Relaxed surfaces of Pt3Bi2Se2 (I213)

Miller indices refer to the conventional cell with roughly a = 8.7 Å. A slab's termination, or an adsorbate's site, needn't be the most stable one. Unless it was free, the lattice is the bulk crystal's, which may come from another functional.

A (110) slab (8 Bi, 12 Pt and 8 Se atoms), relaxed in r2SCAN with the first 13 atoms held:
28
Lattice="7.4543 0 0 -2.4848 7.028 0 0 0 25.5017" pbc="T T F"
Pt -0.233 2.306 10.273
Pt 2.718 0.714 10.559
Bi -0.086 5.149 11.584
Bi 4.883 2.001 11.795
Se 3.568 5.722 11.795
Pt 2.252 3.679 12.08
Se 1.083 1.532 12.185
Pt 5.203 4.722 13.316
Se 1.083 6.803 14.448
Pt 5.203 1.592 14.553
Se -0.764 3.514 14.838
Bi 2.743 3.514 14.838
Bi 4.883 6.906 15.049
Pt 1.667 1.398 8.137
Se 3.866 0.408 8.309
Se 6.12 3.485 8.331
Bi 6.91 0.075 8.635
Pt -0.047 5.515 8.78
Bi 2.168 3.837 9.093
Pt 4.771 4.754 9.901
Pt 2.281 0.994 16.169
Pt 2.151 5.727 16.362
Pt 5.238 4.32 16.644
Bi 4.883 1.658 17.425
Pt 7.167 0.147 17.822
Bi -0.186 5.628 17.864
Se 1.132 2.081 18.048
Se 3.522 5.049 18.281

A (110) slab (8 Bi, 12 Pt and 8 Se atoms), relaxed in r2SCAN with the first 19 atoms held:
28
Lattice="7.4543 0 0 -2.4848 7.028 0 0 0 25.5017" pbc="T T F"
Pt 1.667 1.398 6.887
Se 3.866 0.408 7.059
Se 6.12 3.485 7.081
Bi 6.91 0.075 7.385
Pt -0.047 5.515 7.53
Bi 2.168 3.837 7.843
Pt 4.771 4.754 8.651
Pt -0.233 2.306 9.023
Pt 2.718 0.714 9.309
Bi -0.086 5.149 10.334
Bi 4.883 2.001 10.545
Se 3.568 5.722 10.545
Pt 2.252 3.679 10.83
Se 1.083 1.532 10.935
Pt 5.203 4.722 12.066
Se 1.083 6.803 13.198
Pt 5.203 1.592 13.303
Se -0.764 3.514 13.588
Bi 2.743 3.514 13.588
Bi 0.04 0.007 13.61
Pt 2.299 1.037 14.93
Pt 2.146 5.769 15.117
Pt 5.253 4.361 15.388
Bi 4.978 1.67 16.142
Pt 7.376 0.135 16.402
Bi -0.117 5.539 16.635
Se 1.209 2.145 16.833
Se 3.583 5.162 17.004

A (110) slab with O added as an adsorbate (8 Bi, 1 O, 12 Pt and 8 Se atoms), relaxed in r2SCAN with the first 19 atoms held:
29
Lattice="7.4543 0 0 -2.4848 7.028 0 0 0 25.5017" pbc="T T F"
Se 3.522 5.049 5.971
Se 1.132 2.081 6.203
Pt 7.167 0.147 6.429
Bi -0.186 5.628 6.387
Bi 4.883 1.658 6.827
Pt 5.238 4.32 7.607
Pt 2.151 5.727 7.89
Pt 2.281 0.994 8.083
Bi 4.883 6.906 9.203
Se -0.764 3.514 9.414
Bi 2.743 3.514 9.414
Pt 5.203 1.592 9.699
Se 1.083 6.803 9.804
Pt 5.203 4.722 10.935
Se 1.083 1.532 12.066
Pt 2.252 3.679 12.171
Bi 4.883 2.001 12.457
Se 3.568 5.722 12.457
Bi -0.086 5.149 12.668
Pt 2.791 0.724 13.576
Pt -0.258 2.289 13.991
Pt 4.638 4.415 14.273
Bi 2.281 3.125 15.392
Pt 0.227 4.928 15.537
Se 1.586 6.936 15.512
Bi 4.596 7.014 15.501
Se 5.976 3.252 15.937
Pt 2.078 0.638 16.584
O 0.261 0.613 17.399

A (110) slab with O added as an adsorbate (8 Bi, 1 O, 12 Pt and 8 Se atoms), relaxed in r2SCAN with the first 19 atoms held:
29
Lattice="7.4543 0 0 -2.4848 7.028 0 0 0 25.5017" pbc="T T F"
Pt 1.667 1.398 6.887
Se 3.866 0.408 7.059
Se 6.12 3.485 7.081
Bi 6.91 0.075 7.385
Pt -0.047 5.515 7.53
Bi 2.168 3.837 7.843
Pt 4.771 4.754 8.651
Pt -0.233 2.306 9.023
Pt 2.718 0.714 9.309
Bi -0.086 5.149 10.334
Bi 4.883 2.001 10.545
Se 3.568 5.722 10.545
Pt 2.252 3.679 10.83
Se 1.083 1.532 10.935
Pt 5.203 4.722 12.066
Se 1.083 6.803 13.198
Pt 5.203 1.592 13.303
Se -0.764 3.514 13.588
Bi 2.743 3.514 13.588
Bi 4.877 6.961 13.805
Pt 2.27 1.058 14.78
Pt 2.398 5.83 14.983
Pt 5.251 4.091 15.448
Pt 7.171 0.202 16.617
Se 1.326 1.993 16.811
Se 3.568 5.091 16.988
Bi -0.131 4.409 17.133
Bi 5.167 1.921 17.154
O 6.225 3.201 18.453

A (110) slab with O added as an adsorbate (8 Bi, 1 O, 12 Pt and 8 Se atoms), relaxed in r2SCAN with the first 19 atoms held:
29
Lattice="7.4543 0 0 -2.4848 7.028 0 0 0 25.5017" pbc="T T F"
Se 3.522 5.049 5.971
Se 1.132 2.081 6.203
Pt 7.167 0.147 6.429
Bi -0.186 5.628 6.387
Bi 4.883 1.658 6.827
Pt 5.238 4.32 7.607
Pt 2.151 5.727 7.89
Pt 2.281 0.994 8.083
Bi 4.883 6.906 9.203
Se -0.764 3.514 9.414
Bi 2.743 3.514 9.414
Pt 5.203 1.592 9.699
Se 1.083 6.803 9.804
Pt 5.203 4.722 10.935
Se 1.083 1.532 12.066
Pt 2.252 3.679 12.171
Bi 4.883 2.001 12.457
Se 3.568 5.722 12.457
Bi -0.086 5.149 12.668
Pt 2.617 0.852 13.854
Pt -0.32 2.298 13.906
Pt 4.914 4.674 14.285
Bi 2.546 3.482 15.222
Bi 0.342 0.111 15.514
Pt 0.316 4.978 15.508
Se 1.666 6.981 15.515
Se 6.109 3.261 15.931
Pt 2.528 1.218 16.789
O 2.279 1.6 18.497

A (110) slab (8 Bi, 12 Pt and 8 Se atoms), relaxed in r2SCAN with the first 19 atoms held:
28
Lattice="7.4543 0 0 -2.4848 7.028 0 0 0 25.5017" pbc="T T F"
Se 3.522 5.049 5.971
Se 1.132 2.081 6.203
Pt 7.167 0.147 6.429
Bi -0.186 5.628 6.387
Bi 4.883 1.658 6.827
Pt 5.238 4.32 7.607
Pt 2.151 5.727 7.89
Pt 2.281 0.994 8.083
Bi 4.883 6.906 9.203
Se -0.764 3.514 9.414
Bi 2.743 3.514 9.414
Pt 5.203 1.592 9.699
Se 1.083 6.803 9.804
Pt 5.203 4.722 10.935
Se 1.083 1.532 12.066
Pt 2.252 3.679 12.171
Bi 4.883 2.001 12.457
Se 3.568 5.722 12.457
Bi -0.086 5.149 12.668
Pt 2.83 0.658 13.583
Pt -0.279 2.157 14.06
Pt 4.748 4.661 14.317
Bi 2.155 3.761 15.145
Pt -0.057 5.421 15.472
Bi 4.443 6.947 15.691
Se 3.908 0.305 15.849
Se 6.074 3.398 15.921
Pt 1.694 1.268 15.959
